Relaxed structures from a DFT study of the Al-terminated θ-CuAl2(110) / 11.5 F atoms per nm² / Al2-terminated θ-CuAl2(110) junction

They can include metastable forms and reference structures, such as a clean host or a free molecule. Learned potentials proposed many of the starting structures, and made any amorphous part.

The stack (Al66Cu36F7), relaxed in r2SCAN under constraints:
109
Lattice="8.3568 0 0 -4.0469 7.3115 0 0 0 38" pbc="T T F"
Al 3.536 1.273 6.5
Al -0.599 3.71 6.5
Al 3.624 6.147 6.5
Cu 1.425 0.054 7.27
Cu -0.642 1.273 7.27
Cu 5.647 2.491 7.27
Cu 3.58 3.71 7.27
Cu 1.512 4.929 7.27
Cu -0.555 6.147 7.27
Al 5.603 0.054 8.041
Al 1.469 2.491 8.041
Al -2.666 4.929 8.041
Al 0 0 9.392
Al 2.85 0.109 9.392
Al 4.222 2.437 9.392
Al -1.285 2.546 9.392
Al 0.088 4.874 9.392
Al 2.937 4.983 9.392
Al 5.603 0.054 10.744
Al 1.469 2.491 10.744
Al -2.666 4.929 10.744
Cu 1.449 0.079 11.511
Cu -0.63 1.303 11.5
Cu 5.657 2.488 11.465
Cu 3.571 3.679 11.5
Cu 1.495 4.903 11.501
Cu -0.549 6.146 11.468
Al 3.621 6.146 12.093
Al 3.575 1.257 12.284
Al -0.626 3.732 12.326
Al 6.295 1.232 13.606
Al 0.752 1.261 13.597
Al 2.229 3.722 13.633
Al 5.01 3.756 13.573
Al -1.954 6.079 13.575
Al 0.889 6.187 13.596
Al 3.626 6.113 14.733
Al 3.642 1.252 14.992
Al -0.543 3.697 15.049
Cu 5.632 2.547 15.643
Cu 1.532 2.441 15.655
Cu -0.513 6.121 15.664
Cu -0.647 1.189 15.764
Cu 1.668 4.974 15.781
Al -2.576 7.305 16.031
Al 5.581 0.087 16.522
Al 3.535 3.55 16.59
Al -2.422 4.763 16.721
Cu 3.787 6.159 17.178
Al 0.533 2.057 17.853
F 5.347 0.678 18.249
F 3.381 2.797 18.298
F -1.793 4.22 18.352
F 0.639 3.704 18.593
F -0.386 6.295 18.808
F -0.893 1.824 18.93
F 1.531 1.208 19.1
Al 6.6 0.334 19.453
Al -0.532 4.786 19.502
Al 4.337 5.739 19.556
Al 3.47 3.421 19.975
Al 1.754 0.782 20.922
Al 1.911 5.529 21.223
Al 5.946 3.143 21.363
Cu -2.34 5.633 21.575
Cu 5.918 0.689 21.782
Cu 3.853 1.895 21.799
Cu 1.827 3.13 21.846
Cu -0.267 4.36 21.791
Cu 4.002 6.891 21.761
Al -0.249 1.921 22.542
Al -0.279 6.812 22.466
Al 3.933 4.431 22.699
Al 2.47 1.865 23.937
Al 5.314 1.989 23.91
Al -1.669 4.355 23.879
Al 1.168 4.431 23.905
Al -2.957 6.841 23.88
Al 2.567 6.767 23.889
Al -0.265 1.931 25.23
Al -0.189 6.81 25.195
Al 3.948 4.381 25.312
Cu 5.975 0.719 25.994
Cu 3.908 1.938 25.994
Cu 1.841 3.157 25.994
Cu -0.227 4.375 25.994
Cu -2.294 5.594 25.994
Cu 3.996 6.812 25.994
Al 1.797 0.719 26.765
Al 6.019 3.157 26.765
Al 1.884 5.594 26.765
Al 4.55 0.665 28.116
Al 7.4 0.774 28.116
Al 0.416 3.102 28.116
Al 3.265 3.211 28.116
Al 4.638 5.539 28.116
Al -0.869 5.648 28.116
Al 1.797 0.719 29.467
Al 6.019 3.157 29.467
Al 1.884 5.594 29.467
Cu 5.975 0.719 30.238
Cu 3.908 1.938 30.238
Cu 1.841 3.157 30.238
Cu -0.227 4.375 30.238
Cu -2.294 5.594 30.238
Cu 3.996 6.812 30.238
Al -0.27 1.938 31.008
Al 3.952 4.375 31.008
Al -0.183 6.812 31.008

The stack (Al66Cu36F7), relaxed in r2SCAN under constraints:
109
Lattice="8.3568 0 0 -4.0469 7.3115 0 0 0 38" pbc="T T F"
Al 3.536 1.273 6.5
Al -0.599 3.71 6.5
Al 3.624 6.147 6.5
Cu 1.425 0.054 7.27
Cu -0.642 1.273 7.27
Cu 5.647 2.491 7.27
Cu 3.58 3.71 7.27
Cu 1.512 4.929 7.27
Cu -0.555 6.147 7.27
Al 5.603 0.054 8.041
Al 1.469 2.491 8.041
Al -2.666 4.929 8.041
Al 0 0 9.392
Al 2.85 0.109 9.392
Al 4.222 2.437 9.392
Al -1.285 2.546 9.392
Al 0.088 4.874 9.392
Al 2.937 4.983 9.392
Al 5.603 0.054 10.744
Al 1.469 2.491 10.744
Al -2.666 4.929 10.744
Cu 1.431 0.068 11.486
Cu -0.637 1.289 11.491
Cu 5.646 2.495 11.513
Cu 3.571 3.692 11.498
Cu 1.506 4.912 11.49
Cu -0.552 6.147 11.486
Al 3.621 6.146 12.2
Al 3.542 1.265 12.307
Al -0.603 3.717 12.308
Al -1.985 6.107 13.548
Al 6.314 1.194 13.588
Al 0.797 1.317 13.598
Al 2.138 3.666 13.62
Al 4.973 3.777 13.603
Al 0.869 6.177 13.564
Al 3.619 6.131 14.874
Al 3.527 1.338 15.038
Al -0.599 3.632 15.038
Cu 5.651 2.477 15.646
Cu 1.433 0.009 15.708
Cu -0.627 1.249 15.714
Cu 3.568 3.709 15.747
Cu 1.476 4.967 15.742
Al -0.578 6.14 15.897
Al 1.471 2.497 16.466
Al 5.671 0.122 16.555
Al 5.595 4.81 16.593
Al 2.958 5.076 17.705
Al -4.041 7.305 17.759
F 5.195 0.433 18.327
F 1.467 2.467 18.354
F -2.176 4.687 18.355
F -2.622 7.177 18.937
F 7.582 1.186 18.952
F -0.39 6.008 19.521
F 5.454 2.575 19.56
Al 6.037 0.9 19.823
Al -2.134 5.692 19.824
Al 1.945 3.297 19.891
Cu 3.126 5.325 20.064
Al 4.665 3.278 21.085
Al 0.6 5.676 21.065
Al 0.504 0.867 21.618
Cu 4.794 5.715 21.827
Cu 2.669 6.97 21.829
Cu 2.626 2.058 21.9
Cu 0.521 3.302 21.897
Cu 4.652 0.815 21.951
Cu -1.544 4.475 21.952
Al 6.7 2.107 22.703
Al 2.657 4.526 22.705
Al -1.41 6.886 22.697
Al 1.186 2.025 24.042
Al 4.022 2.119 24.033
Al -0.104 4.55 24.034
Al 5.378 4.472 24.02
Al 1.299 6.877 24.021
Al 4.104 6.972 24.031
Al 6.759 2.061 25.383
Al 2.645 4.5 25.388
Al -1.481 6.918 25.381
Cu 4.665 0.838 26.121
Cu 2.598 2.057 26.121
Cu 0.531 3.276 26.121
Cu -1.536 4.494 26.121
Cu 4.753 5.713 26.121
Cu 2.686 6.931 26.121
Al 0.487 0.838 26.891
Al 4.709 3.276 26.891
Al 0.575 5.713 26.891
Al 3.241 0.784 28.243
Al 6.09 0.893 28.243
Al -0.894 3.221 28.243
Al 1.956 3.33 28.243
Al 3.328 5.658 28.243
Al -2.179 5.767 28.243
Al 0.487 0.838 29.594
Al 4.709 3.276 29.594
Al 0.575 5.713 29.594
Cu 4.665 0.838 30.365
Cu 2.598 2.057 30.365
Cu 0.531 3.276 30.365
Cu -1.536 4.494 30.365
Cu 4.753 5.713 30.365
Cu 2.686 6.931 30.365
Al 6.776 2.057 31.135
Al 2.642 4.494 31.135
Al -1.493 6.931 31.135

The stack (Al66Cu36F7), relaxed in r2SCAN under constraints:
109
Lattice="8.3568 0 0 -4.0469 7.3115 0 0 0 38" pbc="T T F"
Al 3.536 1.273 6.5
Al -0.599 3.71 6.5
Al 3.624 6.147 6.5
Cu 1.425 0.054 7.27
Cu -0.642 1.273 7.27
Cu 5.647 2.491 7.27
Cu 3.58 3.71 7.27
Cu 1.512 4.929 7.27
Cu -0.555 6.147 7.27
Al 5.603 0.054 8.041
Al 1.469 2.491 8.041
Al -2.666 4.929 8.041
Al 0 0 9.392
Al 2.85 0.109 9.392
Al 4.222 2.437 9.392
Al -1.285 2.546 9.392
Al 0.088 4.874 9.392
Al 2.937 4.983 9.392
Al 5.603 0.054 10.744
Al 1.469 2.491 10.744
Al -2.666 4.929 10.744
Cu 1.426 0.05 11.48
Cu -0.646 1.273 11.492
Cu 5.653 2.5 11.491
Cu 3.578 3.71 11.491
Cu 1.514 4.922 11.501
Cu -0.545 6.143 11.496
Al 3.536 1.279 12.238
Al -0.588 3.706 12.309
Al 3.624 6.141 12.271
Al 6.27 1.234 13.578
Al 0.797 1.347 13.556
Al 2.183 3.688 13.622
Al 4.972 3.727 13.599
Al -1.983 6.063 13.558
Al 0.898 6.161 13.599
Al 3.494 1.279 14.946
Al 3.66 6.11 14.988
Al -0.568 3.7 15.08
Cu 1.426 0.039 15.618
Cu -0.635 1.241 15.641
Cu -0.553 6.156 15.65
Cu 5.677 2.507 15.717
Cu 3.573 3.688 15.775
Cu 1.513 4.914 15.813
Al 5.597 0.058 16.199
Al 1.418 2.408 16.446
Al -2.626 4.945 16.366
Al 4.232 2.108 17.655
Al 2.703 4.814 17.899
F -2.604 5.135 18.209
F 1.271 2.298 18.309
F 3.426 6.289 18.566
F 3.753 3.597 18.723
F -0.748 3.629 18.799
F -0.535 6.233 19.117
F 1.626 4.755 19.334
Al 4.261 0.486 19.681
Al 0.141 2.315 19.735
Al -1.617 4.929 19.678
Al 7.155 0.186 19.912
Al 1.543 4.879 21.202
Al 1.316 0.094 21.308
Al 5.619 2.482 21.438
Cu 3.459 1.262 21.849
Cu -0.608 3.737 21.825
Cu -2.689 4.954 21.802
Cu 1.495 7.303 21.767
Cu 1.41 2.504 21.897
Cu 3.581 6.141 21.961
Al 3.522 3.717 22.624
Al -0.564 6.132 22.651
Al -0.692 1.278 22.773
Al 2.07 1.222 23.993
Al 4.9 1.299 23.976
Al 6.302 3.664 23.974
Al 0.773 3.751 24.016
Al 2.146 6.097 24.011
Al -3.342 6.193 24.004
Al 3.521 3.708 25.319
Al -0.597 6.141 25.333
Al -0.692 1.264 25.392
Cu 5.553 0.047 26.092
Cu 3.486 1.266 26.092
Cu 1.419 2.485 26.092
Cu -0.649 3.703 26.092
Cu -2.716 4.922 26.092
Cu 3.574 6.14 26.092
Al 1.375 0.047 26.862
Al 5.597 2.485 26.862
Al 1.462 4.922 26.862
Al 6.978 0.102 28.214
Al -0.006 2.43 28.214
Al 2.844 2.539 28.214
Al 4.216 4.867 28.214
Al -1.291 4.976 28.214
Al 0.082 7.305 28.214
Al 1.375 0.047 29.565
Al 5.597 2.485 29.565
Al 1.462 4.922 29.565
Cu 5.553 0.047 30.336
Cu 3.486 1.266 30.336
Cu 1.419 2.485 30.336
Cu -0.649 3.703 30.336
Cu -2.716 4.922 30.336
Cu 3.574 6.14 30.336
Al -0.692 1.266 31.106
Al 3.53 3.703 31.106
Al -0.605 6.14 31.106

The stack (Al64Cu35F7), relaxed in r2SCAN under constraints:
106
Lattice="8.3568 0 0 -4.0469 7.3115 0 0 0 38" pbc="T T F"
Al 3.536 1.273 6.5
Al -0.599 3.71 6.5
Al 3.624 6.147 6.5
Cu 1.425 0.054 7.27
Cu -0.642 1.273 7.27
Cu 5.647 2.491 7.27
Cu 3.58 3.71 7.27
Cu 1.512 4.929 7.27
Cu -0.555 6.147 7.27
Al 5.603 0.054 8.041
Al 1.469 2.491 8.041
Al -2.666 4.929 8.041
Al 0 0 9.392
Al 2.85 0.109 9.392
Al 4.222 2.437 9.392
Al -1.285 2.546 9.392
Al 0.088 4.874 9.392
Al 2.937 4.983 9.392
Al 5.603 0.054 10.744
Al 1.469 2.491 10.744
Al -2.666 4.929 10.744
Cu 1.426 0.057 11.477
Cu -0.644 1.278 11.485
Cu 5.645 2.491 11.492
Cu 3.581 3.712 11.498
Cu 1.516 4.932 11.492
Cu -0.553 6.146 11.484
Al 3.534 1.271 12.3
Al -0.599 3.714 12.303
Al 3.629 6.155 12.296
Al 6.32 1.233 13.597
Al 0.787 1.313 13.561
Al 2.157 3.665 13.594
Al 5.018 3.771 13.594
Al -1.975 6.124 13.569
Al 0.844 6.217 13.585
Al 3.604 1.322 15.08
Al -0.607 3.739 15.099
Al 3.587 6.135 15.073
Cu -0.596 1.289 15.687
Cu 5.673 2.484 15.7
Cu 3.596 3.735 15.671
Cu 1.505 4.982 15.666
Cu -0.585 6.17 15.7
Al 1.436 0.072 15.963
Al 1.496 2.663 16.439
Al 5.616 0.061 16.468
Al 5.673 4.805 16.541
F 5.677 0.021 18.326
F 1.518 2.673 18.319
F 5.602 4.935 18.392
F 1.559 0.109 19.092
F -0.704 1.464 19.102
F 5.164 2.297 19.511
F -0.524 5.677 19.514
Al 0.999 1.759 19.709
Al 6.119 0.803 19.86
Al -2.291 5.77 19.894
Al 4.493 2.884 21.174
Al 0.309 5.352 21.175
Cu 2.37 1.696 21.836
Cu 0.296 2.92 21.844
Cu 4.535 5.314 21.773
Cu 2.413 6.57 21.757
Al 0.221 0.418 21.86
Cu 4.438 0.476 21.906
Cu -1.773 4.137 21.909
Al 2.416 4.145 22.51
Al 6.456 1.77 22.745
Al -1.616 6.529 22.748
Al 0.959 1.671 24.045
Al 3.785 1.75 24.006
Al 5.157 4.101 23.996
Al -0.341 4.185 24.009
Al 1.053 6.524 23.992
Al 3.833 6.548 24.045
Al 2.407 4.13 25.296
Al 6.527 1.696 25.387
Al -1.717 6.556 25.389
Cu 4.43 0.473 26.1
Cu 2.363 1.692 26.1
Cu 0.296 2.91 26.1
Cu -1.772 4.129 26.1
Cu 4.518 5.348 26.1
Cu 2.451 6.566 26.1
Al 0.252 0.473 26.871
Al 4.474 2.91 26.871
Al 0.34 5.348 26.871
Al 3.005 0.419 28.222
Al 5.855 0.528 28.222
Al -1.129 2.856 28.222
Al 1.721 2.965 28.222
Al 3.093 5.293 28.222
Al -2.414 5.402 28.222
Al 0.252 0.473 29.574
Al 4.474 2.91 29.574
Al 0.34 5.348 29.574
Cu 4.43 0.473 30.344
Cu 2.363 1.692 30.344
Cu 0.296 2.91 30.344
Cu -1.772 4.129 30.344
Cu 4.518 5.348 30.344
Cu 2.451 6.566 30.344
Al 6.541 1.692 31.114
Al 2.407 4.129 31.114
Al -1.728 6.566 31.114

One of the parted halves (Al32Cu17F3), relaxed in r2SCAN with the first 21 atoms held:
52
Lattice="8.3568 0 0 -4.0469 7.3115 0 0 0 38" pbc="T T F"
Al 3.536 1.273 6.5
Al -0.599 3.71 6.5
Al 3.624 6.147 6.5
Cu 1.425 0.054 7.27
Cu -0.642 1.273 7.27
Cu 5.647 2.491 7.27
Cu 3.58 3.71 7.27
Cu 1.512 4.929 7.27
Cu -0.555 6.147 7.27
Al 5.603 0.054 8.041
Al 1.469 2.491 8.041
Al -2.666 4.929 8.041
Al 0 0 9.392
Al 2.85 0.109 9.392
Al 4.222 2.437 9.392
Al -1.285 2.546 9.392
Al 0.088 4.874 9.392
Al 2.937 4.983 9.392
Al 5.603 0.054 10.744
Al 1.469 2.491 10.744
Al -2.666 4.929 10.744
Cu 1.421 0.053 11.484
Cu -0.643 1.277 11.492
Cu 5.647 2.486 11.501
Cu 3.581 3.7 11.485
Cu 1.511 4.93 11.482
Cu -0.557 6.145 11.493
Al 3.622 6.145 12.24
Al 3.536 1.265 12.273
Al -0.599 3.715 12.274
Al 6.298 1.208 13.61
Al 0.795 1.293 13.564
Al 2.136 3.667 13.551
Al 5.01 3.744 13.598
Al -1.971 6.088 13.581
Al 0.835 6.198 13.587
Al 3.609 6.113 14.903
Al 3.618 1.27 15.017
Al -0.672 3.684 15.021
Cu 3.552 3.687 15.637
Cu 1.451 0.007 15.682
Cu -0.602 1.252 15.668
Cu 1.481 4.95 15.667
Cu 5.651 2.48 15.756
Al 1.478 2.486 16.122
Al -0.555 6.129 16.104
Al 5.785 0.056 16.517
Al 5.476 4.885 16.529
Al 0.056 0.004 17.82
F 4.863 5.609 18.139
F 2.602 7.113 18.149
F 0.661 0.9 19.068

One of the parted halves (Al34Cu19F4), relaxed in r2SCAN with the first 27 atoms held:
57
Lattice="8.3568 0 0 -4.0469 7.3115 0 0 0 38" pbc="T T F"
Cu 4.665 0.838 26.121
Cu 2.598 2.057 26.121
Cu 0.531 3.276 26.121
Cu -1.536 4.494 26.121
Cu 4.753 5.713 26.121
Cu 2.686 6.931 26.121
Al 0.487 0.838 26.891
Al 4.709 3.276 26.891
Al 0.575 5.713 26.891
Al 3.241 0.784 28.243
Al 6.09 0.893 28.243
Al -0.894 3.221 28.243
Al 1.956 3.33 28.243
Al 3.328 5.658 28.243
Al -2.179 5.767 28.243
Al 0.487 0.838 29.594
Al 4.709 3.276 29.594
Al 0.575 5.713 29.594
Cu 4.665 0.838 30.365
Cu 2.598 2.057 30.365
Cu 0.531 3.276 30.365
Cu -1.536 4.494 30.365
Cu 4.753 5.713 30.365
Cu 2.686 6.931 30.365
Al 6.776 2.057 31.135
Al 2.642 4.494 31.135
Al -1.493 6.931 31.135
F 4.519 1.108 18.624
F 2.706 6.893 18.599
F 5.007 5.64 18.72
F 6.922 2.209 19.062
Al 6.036 0.912 19.61
Al 3.4 5.542 19.612
Al 3.105 1.155 19.804
Al -2.044 6.113 19.931
Cu 2.256 3.624 20.268
Al 0.588 5.585 21.004
Al 0.546 0.861 21.342
Al 4.606 3.305 21.308
Cu 4.677 0.807 21.768
Cu -1.553 4.498 21.821
Cu 2.696 6.963 21.752
Cu 4.755 5.738 21.875
Cu 0.504 3.256 21.98
Cu 2.591 2.032 22.073
Al 6.746 2.075 22.621
Al 2.598 4.548 22.749
Al -1.42 6.893 22.749
Al 4.062 2.105 24.042
Al 5.39 4.472 24.009
Al -0.12 4.576 24.011
Al 1.289 6.91 23.963
Al 4.076 6.947 24.008
Al 1.154 1.961 24.083
Al 6.771 2.05 25.331
Al 2.642 4.499 25.396
Al -1.489 6.928 25.391

One of the parted halves (Al32Cu17F2), relaxed in r2SCAN with the first 21 atoms held:
51
Lattice="8.3568 0 0 -4.0469 7.3115 0 0 0 38" pbc="T T F"
Al 3.536 1.273 6.5
Al -0.599 3.71 6.5
Al 3.624 6.147 6.5
Cu 1.425 0.054 7.27
Cu -0.642 1.273 7.27
Cu 5.647 2.491 7.27
Cu 3.58 3.71 7.27
Cu 1.512 4.929 7.27
Cu -0.555 6.147 7.27
Al 5.603 0.054 8.041
Al 1.469 2.491 8.041
Al -2.666 4.929 8.041
Al 0 0 9.392
Al 2.85 0.109 9.392
Al 4.222 2.437 9.392
Al -1.285 2.546 9.392
Al 0.088 4.874 9.392
Al 2.937 4.983 9.392
Al 5.603 0.054 10.744
Al 1.469 2.491 10.744
Al -2.666 4.929 10.744
Cu 1.427 0.06 11.482
Cu -0.642 1.278 11.505
Cu 5.649 2.485 11.497
Cu 3.578 3.699 11.476
Cu 1.509 4.932 11.492
Cu -0.555 6.147 11.493
Al 3.631 6.143 12.224
Al 3.545 1.262 12.268
Al -0.6 3.715 12.278
Al 6.304 1.225 13.611
Al 0.787 1.291 13.578
Al 2.125 3.662 13.551
Al 5.009 3.762 13.572
Al -1.957 6.101 13.576
Al 0.843 6.203 13.597
Al 3.65 6.101 14.858
Al 3.601 1.282 14.959
Al -0.663 3.7 15.021
Cu 3.549 3.698 15.611
Cu 1.478 0.022 15.671
Cu -0.615 1.269 15.725
Cu 5.64 2.527 15.72
Cu 1.487 4.957 15.685
Al 1.49 2.495 16.107
Al -0.568 6.13 16.125
Al 5.726 0.094 16.262
Al 5.465 4.895 16.516
Al 0.078 0.013 17.688
F 4.756 5.602 18.098
F 0.087 0.72 19.177

One of the parted halves (Al34Cu19F5), relaxed in r2SCAN with the first 27 atoms held:
58
Lattice="8.3568 0 0 -4.0469 7.3115 0 0 0 38" pbc="T T F"
Cu 4.665 0.838 26.121
Cu 2.598 2.057 26.121
Cu 0.531 3.276 26.121
Cu -1.536 4.494 26.121
Cu 4.753 5.713 26.121
Cu 2.686 6.931 26.121
Al 0.487 0.838 26.891
Al 4.709 3.276 26.891
Al 0.575 5.713 26.891
Al 3.241 0.784 28.243
Al 6.09 0.893 28.243
Al -0.894 3.221 28.243
Al 1.956 3.33 28.243
Al 3.328 5.658 28.243
Al -2.179 5.767 28.243
Al 0.487 0.838 29.594
Al 4.709 3.276 29.594
Al 0.575 5.713 29.594
Cu 4.665 0.838 30.365
Cu 2.598 2.057 30.365
Cu 0.531 3.276 30.365
Cu -1.536 4.494 30.365
Cu 4.753 5.713 30.365
Cu 2.686 6.931 30.365
Al 6.776 2.057 31.135
Al 2.642 4.494 31.135
Al -1.493 6.931 31.135
F 4.549 0.907 18.626
F 2.625 6.894 18.591
F 4.946 5.615 18.669
F -0.458 1.462 19.483
F 5.748 2.789 19.503
Al 6.127 1.011 19.621
Al 3.338 5.556 19.601
Al 3.185 0.885 19.839
Al -2.097 5.984 19.912
Cu 2.236 3.641 20.261
Al 0.48 0.956 21.033
Al 4.709 3.281 21.027
Al 0.587 5.583 21.035
Cu 4.699 0.797 21.807
Cu 4.749 5.754 21.82
Cu 2.695 6.952 21.797
Cu -1.549 4.508 21.893
Cu 2.607 2.013 21.961
Cu 0.521 3.26 22.019
Al 6.761 2.067 22.67
Al 2.661 4.509 22.717
Al -1.461 6.921 22.734
Al 4.042 2.095 24.013
Al 5.368 4.464 24
Al -0.12 4.576 24.032
Al 1.296 6.909 23.98
Al 4.09 6.948 23.996
Al 1.184 1.951 24.058
Al 6.77 2.049 25.36
Al 2.642 4.498 25.394
Al -1.489 6.93 25.397

One of the parted halves (Al32Cu17F4), relaxed in r2SCAN with the first 21 atoms held:
53
Lattice="8.3568 0 0 -4.0469 7.3115 0 0 0 38" pbc="T T F"
Al 3.536 1.273 6.5
Al -0.599 3.71 6.5
Al 3.624 6.147 6.5
Cu 1.425 0.054 7.27
Cu -0.642 1.273 7.27
Cu 5.647 2.491 7.27
Cu 3.58 3.71 7.27
Cu 1.512 4.929 7.27
Cu -0.555 6.147 7.27
Al 5.603 0.054 8.041
Al 1.469 2.491 8.041
Al -2.666 4.929 8.041
Al 0 0 9.392
Al 2.85 0.109 9.392
Al 4.222 2.437 9.392
Al -1.285 2.546 9.392
Al 0.088 4.874 9.392
Al 2.937 4.983 9.392
Al 5.603 0.054 10.744
Al 1.469 2.491 10.744
Al -2.666 4.929 10.744
Cu 1.418 0.052 11.476
Cu -0.641 1.28 11.501
Cu 5.653 2.494 11.502
Cu 3.579 3.706 11.485
Cu 1.508 4.931 11.485
Cu -0.56 6.141 11.492
Al 3.534 1.266 12.247
Al -0.603 3.724 12.305
Al 3.622 6.143 12.254
Al 6.309 1.215 13.616
Al 0.81 1.289 13.574
Al 2.145 3.677 13.556
Al 5.009 3.735 13.606
Al -1.986 6.09 13.577
Al 0.819 6.208 13.616
Al 3.623 1.262 14.952
Al 3.597 6.137 14.966
Al -0.676 3.738 15.128
Cu 3.562 3.692 15.645
Cu 1.489 4.973 15.649
Cu 1.472 0.006 15.68
Cu -0.593 1.275 15.698
Cu 5.646 2.441 15.767
Al 1.497 2.496 16.124
Al -0.525 6.199 16.28
Al 5.507 4.866 16.516
Al 5.852 0.087 16.773
F 0.319 6.944 17.756
Al -3.747 7.293 17.859
F 5.021 5.559 18.177
F 2.866 7.13 18.253
F 0.956 0.884 19.074

One of the parted halves (Al34Cu19F3), relaxed in r2SCAN with the first 27 atoms held:
56
Lattice="8.3568 0 0 -4.0469 7.3115 0 0 0 38" pbc="T T F"
Cu 4.665 0.838 26.121
Cu 2.598 2.057 26.121
Cu 0.531 3.276 26.121
Cu -1.536 4.494 26.121
Cu 4.753 5.713 26.121
Cu 2.686 6.931 26.121
Al 0.487 0.838 26.891
Al 4.709 3.276 26.891
Al 0.575 5.713 26.891
Al 3.241 0.784 28.243
Al 6.09 0.893 28.243
Al -0.894 3.221 28.243
Al 1.956 3.33 28.243
Al 3.328 5.658 28.243
Al -2.179 5.767 28.243
Al 0.487 0.838 29.594
Al 4.709 3.276 29.594
Al 0.575 5.713 29.594
Cu 4.665 0.838 30.365
Cu 2.598 2.057 30.365
Cu 0.531 3.276 30.365
Cu -1.536 4.494 30.365
Cu 4.753 5.713 30.365
Cu 2.686 6.931 30.365
Al 6.776 2.057 31.135
Al 2.642 4.494 31.135
Al -1.493 6.931 31.135
F 2.603 6.827 18.597
F 5.039 5.759 18.719
F -0.648 1.549 19.514
Al 3.436 5.559 19.615
Al 6.045 0.84 19.736
Al 3.388 1.288 19.656
Al -1.965 6.27 19.919
Cu 2.291 3.646 20.261
Al 0.417 1.015 21.023
Al 0.623 5.59 21.008
Al 4.645 3.291 21.229
Cu -1.55 4.522 21.769
Cu 4.776 5.815 21.817
Cu 4.666 0.771 21.871
Cu 2.694 6.942 21.857
Cu 2.573 1.98 21.978
Cu 0.526 3.28 22.003
Al 6.756 2.089 22.648
Al 2.636 4.523 22.739
Al -1.471 6.909 22.753
Al 4.046 2.115 24.02
Al 5.395 4.492 23.973
Al -0.138 4.561 24.012
Al 1.286 6.875 24.011
Al 4.091 6.967 24.014
Al 1.182 1.967 24.057
Al 6.775 2.051 25.343
Al 2.637 4.501 25.392
Al -1.491 6.928 25.414

One of the parted halves (Al32Cu17F3), relaxed in r2SCAN with the first 21 atoms held:
52
Lattice="8.3568 0 0 -4.0469 7.3115 0 0 0 38" pbc="T T F"
Al 3.536 1.273 6.5
Al -0.599 3.71 6.5
Al 3.624 6.147 6.5
Cu 1.425 0.054 7.27
Cu -0.642 1.273 7.27
Cu 5.647 2.491 7.27
Cu 3.58 3.71 7.27
Cu 1.512 4.929 7.27
Cu -0.555 6.147 7.27
Al 5.603 0.054 8.041
Al 1.469 2.491 8.041
Al -2.666 4.929 8.041
Al 0 0 9.392
Al 2.85 0.109 9.392
Al 4.222 2.437 9.392
Al -1.285 2.546 9.392
Al 0.088 4.874 9.392
Al 2.937 4.983 9.392
Al 5.603 0.054 10.744
Al 1.469 2.491 10.744
Al -2.666 4.929 10.744
Cu 1.426 0.053 11.482
Cu -0.644 1.283 11.485
Cu 5.647 2.497 11.501
Cu 3.58 3.705 11.492
Cu 1.516 4.93 11.484
Cu -0.553 6.149 11.493
Al 3.625 6.149 12.24
Al 3.537 1.267 12.274
Al -0.598 3.718 12.274
Al 6.283 1.238 13.599
Al 0.801 1.315 13.551
Al 2.141 3.69 13.565
Al 4.995 3.775 13.609
Al -1.945 6.097 13.587
Al 0.861 6.206 13.582
Al 3.636 6.182 14.904
Al 3.609 1.298 15.021
Al -0.681 3.714 15.019
Cu -0.616 1.296 15.637
Cu 1.455 0.033 15.667
Cu 3.537 3.729 15.669
Cu 1.486 4.976 15.685
Cu 5.642 2.504 15.755
Al 1.459 2.496 16.122
Al -0.555 6.166 16.107
Al 5.818 0.099 16.532
Al 5.507 4.928 16.512
Al 2.882 4.977 17.823
F 4.647 5.182 18.146
F 2.385 6.686 18.14
F 2.281 4.084 19.074

One of the parted halves (Al34Cu19F4), relaxed in r2SCAN with the first 27 atoms held:
57
Lattice="8.3568 0 0 -4.0469 7.3115 0 0 0 38" pbc="T T F"
Cu 4.665 0.838 26.121
Cu 2.598 2.057 26.121
Cu 0.531 3.276 26.121
Cu -1.536 4.494 26.121
Cu 4.753 5.713 26.121
Cu 2.686 6.931 26.121
Al 0.487 0.838 26.891
Al 4.709 3.276 26.891
Al 0.575 5.713 26.891
Al 3.241 0.784 28.243
Al 6.09 0.893 28.243
Al -0.894 3.221 28.243
Al 1.956 3.33 28.243
Al 3.328 5.658 28.243
Al -2.179 5.767 28.243
Al 0.487 0.838 29.594
Al 4.709 3.276 29.594
Al 0.575 5.713 29.594
Cu 4.665 0.838 30.365
Cu 2.598 2.057 30.365
Cu 0.531 3.276 30.365
Cu -1.536 4.494 30.365
Cu 4.753 5.713 30.365
Cu 2.686 6.931 30.365
Al 6.776 2.057 31.135
Al 2.642 4.494 31.135
Al -1.493 6.931 31.135
F -1.234 4.493 18.625
F 4.705 5.709 18.598
F 2.491 7.11 18.718
F -1.434 7.131 19.061
Al -2.141 5.727 19.609
Al 3.187 5.657 19.611
Al -0.512 3.275 19.805
Al 6.322 1.169 19.929
Cu 2.065 3.729 20.268
Al 4.587 3.22 21.003
Al 0.475 0.896 21.339
Al 0.648 5.632 21.308
Cu 4.673 0.82 21.821
Cu -1.574 4.485 21.767
Cu 4.773 5.732 21.751
Cu 2.704 6.94 21.875
Cu 2.591 2.02 21.982
Cu 0.509 3.251 22.072
Al -1.466 6.909 22.621
Al 6.705 2.098 22.749
Al 2.708 4.477 22.748
Al 4.049 2.115 24.011
Al 5.409 4.477 23.964
Al -0.138 4.576 24.041
Al 1.29 6.885 24.01
Al 4.092 6.934 24.007
Al 1.144 1.963 24.084
Al -1.496 6.923 25.331
Al 6.772 2.058 25.39
Al 2.646 4.497 25.396
